Relaxed structures: P63/mmc TaS2(0001) on Pbcn MgTe2O5(110)

8 cells of TaS2(0001) on 1 of MgTe2O5(110), with [1-100] along [001]; the film is strained by +3.2% and −3.6% in the plane and +0.0% along its normal. The learned potential PET-MAD placed the film on the substrate, for up to three pairs of terminations. DFT then relaxed up to 6 Å on each side of the interface, with the rest of the substrate held and the rest of the film rigid, and the same atoms of each slab alone.

The interface (16 Mg, 80 O, 32 S, 16 Ta and 32 Te atoms), relaxed in r2SCAN+rVV10:
176
Lattice="5.9394 0 0 0 12.8125 0 0 0 50.4" pbc="T T F"
O 5.033 2.162 7.49
O 4.38 5.747 7.454
O 3.872 8.57 7.49
O 4.528 12.153 7.456
Mg 4.424 3.891 8.054
Mg 4.486 10.297 8.055
Te 5.604 0.608 8.293
Te 3.306 7.014 8.295
O 2.667 3.514 8.857
O 0.304 9.923 8.858
O 5.152 4.279 9.876
O 3.75 10.682 9.874
O 4.622 0.672 9.997
O 4.297 7.09 9.994
Te 0.034 5.898 10.342
Te 2.935 12.303 10.342
Te 2.901 3.342 10.675
Te 0.069 9.751 10.675
O 1.518 1.948 10.896
O 1.449 8.354 10.899
O 1.851 4.83 11.182
O 1.12 11.24 11.18
Te 0.036 2.204 12.219
O 5.618 5.855 12.176
Te 2.933 8.611 12.219
O 3.293 12.257 12.175
O 0.307 0.555 13.039
O 2.661 6.961 13.038
Mg 1.485 5.295 13.159
Mg 1.485 11.702 13.159
O 1.09 3.225 13.413
O 1.88 9.631 13.413
O 4.059 1.948 13.578
O 4.85 8.354 13.578
Mg 4.455 6.284 13.832
Mg 4.455 12.69 13.832
O 3.265 4.608 13.99
O 5.644 11.014 13.99
Te 3.004 2.942 14.76
O 0.295 5.761 14.777
Te 5.905 9.349 14.76
O 2.674 12.167 14.777
O 4.85 0.397 15.853
O 4.059 6.804 15.853
O 4.455 3.219 16.11
O 4.455 9.625 16.11
Te 5.905 1.86 16.346
Te 3.004 8.267 16.346
Te 0.035 5.653 16.608
Te 2.935 12.06 16.608
O 1.485 4.295 16.844
O 1.485 10.701 16.844
O 1.88 0.71 17.102
O 1.09 7.117 17.102
O 5.644 1.753 18.178
Te 2.935 4.572 18.195
O 3.265 8.159 18.178
Te 0.035 10.978 18.195
O 2.674 2.906 18.964
O 0.295 9.312 18.964
Mg 1.485 1.23 19.122
Mg 1.485 7.636 19.122
O 1.88 5.566 19.376
O 1.09 11.972 19.376
O 4.85 4.289 19.541
O 4.059 10.695 19.541
Mg 4.455 2.218 19.795
Mg 4.455 8.625 19.795
O 3.265 0.542 19.954
O 5.644 6.949 19.954
O 0.295 1.695 20.74
Te 5.905 5.283 20.723
O 2.674 8.102 20.74
Te 3.004 11.69 20.723
O 4.059 2.738 21.816
O 4.85 9.145 21.816
O 4.455 5.56 22.074
O 4.455 11.966 22.074
Te 3.004 4.202 22.31
Te 5.905 10.608 22.31
Te 0.035 1.588 22.571
Te 2.935 7.994 22.571
O 1.485 0.23 22.807
O 1.485 6.636 22.807
O 1.09 3.051 23.065
O 1.88 9.457 23.065
O 3.265 4.094 24.141
O 5.644 10.5 24.141
Te 2.935 0.506 24.158
Te 0.035 6.913 24.158
O 0.295 5.247 24.927
O 2.674 11.653 24.927
Mg 1.485 3.571 25.085
Mg 1.485 9.977 25.085
O 1.88 1.501 25.339
O 1.09 7.907 25.339
O 4.85 0.224 25.504
O 4.059 6.63 25.504
Mg 4.44 4.547 25.747
Mg 4.469 10.953 25.75
O 5.628 2.88 25.875
O 3.28 9.288 25.882
Te 5.915 1.236 26.685
O 2.648 4.011 26.714
Te 2.992 7.641 26.686
O 0.319 10.398 26.72
O 4.795 5.013 27.772
O 4.118 11.424 27.778
O 4.46 1.498 28.032
O 4.446 7.898 28.035
Te 3.08 0.115 28.254
Te 5.828 6.517 28.254
Te 2.944 3.954 28.546
Te 0.017 10.345 28.551
O 1.242 2.76 28.75
O 1.709 9.144 28.797
O 2.124 5.559 29.004
O 0.852 11.939 29.008
O 5.608 6.38 30.07
O 3.288 12.811 30.071
Te 0.216 2.816 30.405
Te 2.755 9.194 30.441
Mg 1.413 5.93 30.878
Mg 1.542 12.34 30.87
O 0.733 1.244 31.175
O 1.365 4.004 31.242
O 2.181 7.656 31.246
O 1.676 10.434 31.293
S 4.115 1.017 33.789
S 4.117 4.216 33.784
S 1.145 5.827 33.83
S 4.121 7.419 33.794
S 4.113 10.623 33.778
S 1.144 12.234 33.828
S 1.165 2.613 33.873
S 1.15 9.016 33.854
Ta 0.103 1.033 35.387
Ta 3.155 2.618 35.378
Ta 0.107 4.199 35.38
Ta 3.144 5.821 35.355
Ta 0.104 7.441 35.387
Ta 3.152 9.021 35.366
Ta 0.106 10.605 35.371
Ta 3.142 12.224 35.352
S 4.104 1.004 36.94
S 1.163 2.618 36.939
S 4.111 4.228 36.938
S 1.161 5.818 36.896
S 4.103 7.415 36.941
S 1.164 9.027 36.93
S 4.109 10.63 36.93
S 1.158 12.222 36.894
S 2.225 1.012 39.909
S 5.195 2.614 39.909
S 2.225 4.216 39.909
S 5.195 5.817 39.909
S 2.225 7.419 39.909
S 5.195 9.02 39.909
S 2.225 10.622 39.909
S 5.195 12.223 39.909
Ta 0.268 1.013 41.456
Ta 3.238 2.615 41.456
Ta 0.268 4.216 41.456
Ta 3.238 5.818 41.456
Ta 0.268 7.419 41.456
Ta 3.238 9.021 41.456
Ta 0.268 10.623 41.456
Ta 3.238 12.224 41.456
S 2.224 1.011 43.017
S 5.193 2.613 43.017
S 2.224 4.215 43.017
S 5.193 5.816 43.017
S 2.224 7.418 43.017
S 5.193 9.019 43.017
S 2.224 10.621 43.017
S 5.193 12.222 43.017

The slab of Pbcn MgTe2O5(110) alone (16 Mg, 80 O and 32 Te atoms), relaxed in r2SCAN+rVV10:
128
Lattice="5.9394 0 0 0 12.8125 0 0 0 38.4" pbc="T T F"
O 5.033 2.162 7.234
O 4.38 5.747 7.198
O 3.872 8.57 7.234
O 4.528 12.153 7.2
Mg 4.424 3.891 7.798
Mg 4.486 10.297 7.799
Te 5.604 0.608 8.037
Te 3.306 7.014 8.039
O 2.667 3.514 8.601
O 0.304 9.923 8.602
O 5.152 4.279 9.62
O 3.75 10.682 9.618
O 4.622 0.672 9.741
O 4.297 7.09 9.739
Te 0.034 5.898 10.086
Te 2.935 12.303 10.086
Te 2.901 3.342 10.418
Te 0.069 9.751 10.42
O 1.518 1.948 10.64
O 1.449 8.354 10.643
O 1.851 4.83 10.926
O 1.12 11.24 10.924
O 5.618 5.855 11.92
O 3.293 12.257 11.92
Te 0.036 2.204 11.963
Te 2.933 8.611 11.963
O 0.307 0.555 12.783
O 2.661 6.961 12.782
Mg 1.485 5.295 12.903
Mg 1.485 11.702 12.903
O 1.09 3.225 13.157
O 1.88 9.631 13.157
O 4.059 1.948 13.322
O 4.85 8.354 13.322
Mg 4.455 6.284 13.576
Mg 4.455 12.69 13.576
O 3.265 4.608 13.735
O 5.644 11.014 13.735
Te 3.004 2.942 14.504
O 0.295 5.761 14.521
Te 5.905 9.349 14.504
O 2.674 12.167 14.521
O 4.85 0.397 15.597
O 4.059 6.804 15.597
O 4.455 3.219 15.854
O 4.455 9.625 15.854
Te 5.905 1.86 16.09
Te 3.004 8.267 16.09
Te 0.035 5.653 16.352
Te 2.935 12.06 16.352
O 1.485 4.295 16.588
O 1.485 10.701 16.588
O 1.88 0.71 16.846
O 1.09 7.117 16.846
O 5.644 1.753 17.922
Te 2.935 4.572 17.939
O 3.265 8.159 17.922
Te 0.035 10.978 17.939
O 2.674 2.906 18.708
O 0.295 9.312 18.708
Mg 1.485 1.23 18.866
Mg 1.485 7.636 18.866
O 1.88 5.566 19.12
O 1.09 11.972 19.12
O 4.85 4.289 19.285
O 4.059 10.695 19.285
Mg 4.455 2.218 19.54
Mg 4.455 8.625 19.54
O 3.265 0.542 19.698
O 5.644 6.949 19.698
O 0.295 1.695 20.484
Te 5.905 5.283 20.467
O 2.674 8.102 20.484
Te 3.004 11.69 20.467
O 4.059 2.738 21.56
O 4.85 9.145 21.56
O 4.455 5.56 21.818
O 4.455 11.966 21.818
Te 3.004 4.202 22.054
Te 5.905 10.608 22.054
Te 0.035 1.588 22.315
Te 2.935 7.994 22.315
O 1.485 0.23 22.551
O 1.485 6.636 22.551
O 1.09 3.051 22.809
O 1.88 9.457 22.809
Te 2.935 0.506 23.902
O 3.265 4.094 23.885
Te 0.035 6.913 23.902
O 5.644 10.5 23.885
O 0.295 5.247 24.671
O 2.674 11.653 24.671
Mg 1.485 3.571 24.829
Mg 1.485 9.977 24.829
O 1.88 1.501 25.083
O 1.09 7.907 25.083
O 4.85 0.224 25.249
O 4.059 6.63 25.249
Mg 4.432 4.548 25.485
Mg 4.477 10.954 25.485
O 5.621 2.886 25.617
O 3.288 9.292 25.616
Te 5.894 1.246 26.435
Te 3.015 7.652 26.436
O 2.637 3.998 26.491
O 0.333 10.404 26.491
O 4.81 5.017 27.482
O 4.099 11.423 27.481
O 4.412 1.494 27.748
O 4.497 7.901 27.748
Te 3.051 0.097 27.969
Te 5.858 6.504 27.969
Te 2.999 3.952 28.316
Te 5.91 10.358 28.316
O 1.312 2.777 28.662
O 1.657 9.181 28.663
O 2.196 5.564 28.789
O 0.774 11.969 28.789
O 5.633 6.354 29.78
O 3.277 12.758 29.78
Te 0.322 2.835 30.347
Te 2.648 9.241 30.348
Mg 1.441 5.967 30.605
Mg 1.53 12.373 30.605
O 0.91 1.296 31.144
O 2.063 7.702 31.146
O 1.372 4.104 31.189
O 1.598 10.509 31.19

The strained slab of P63/mmc TaS2(0001) alone (32 S and 16 Ta atoms), relaxed in r2SCAN+rVV10:
48
Lattice="5.9394 0 0 0 12.8125 0 0 0 22.4" pbc="T T F"
S 4.129 1.012 6.594
S 1.16 2.613 6.595
S 4.13 4.215 6.594
S 1.16 5.817 6.594
S 4.13 7.418 6.595
S 1.16 9.02 6.595
S 4.13 10.621 6.595
S 1.16 12.223 6.595
Ta 0.154 1.012 8.154
Ta 3.126 2.615 8.154
Ta 0.155 4.216 8.154
Ta 3.125 5.817 8.154
Ta 0.156 7.418 8.154
Ta 3.124 9.02 8.154
Ta 0.156 10.622 8.154
Ta 3.126 12.222 8.154
S 4.13 1.012 9.706
S 1.161 2.614 9.706
S 4.131 4.215 9.707
S 1.161 5.817 9.706
S 4.131 7.418 9.706
S 1.161 9.02 9.706
S 4.131 10.621 9.706
S 1.161 12.223 9.706
S 2.216 1.024 12.701
S 5.186 2.626 12.701
S 2.216 4.228 12.701
S 5.186 5.829 12.701
S 2.216 7.431 12.701
S 5.186 9.032 12.701
S 2.216 10.634 12.701
S 5.186 12.235 12.701
Ta 0.259 1.025 14.249
Ta 3.229 2.627 14.249
Ta 0.259 4.228 14.249
Ta 3.229 5.83 14.249
Ta 0.259 7.431 14.249
Ta 3.229 9.033 14.249
Ta 0.259 10.634 14.249
Ta 3.229 12.236 14.249
S 2.215 1.023 15.809
S 5.184 2.625 15.809
S 2.215 4.226 15.809
S 5.184 5.828 15.809
S 2.215 7.43 15.809
S 5.184 9.031 15.809
S 2.215 10.633 15.809
S 5.184 12.234 15.809
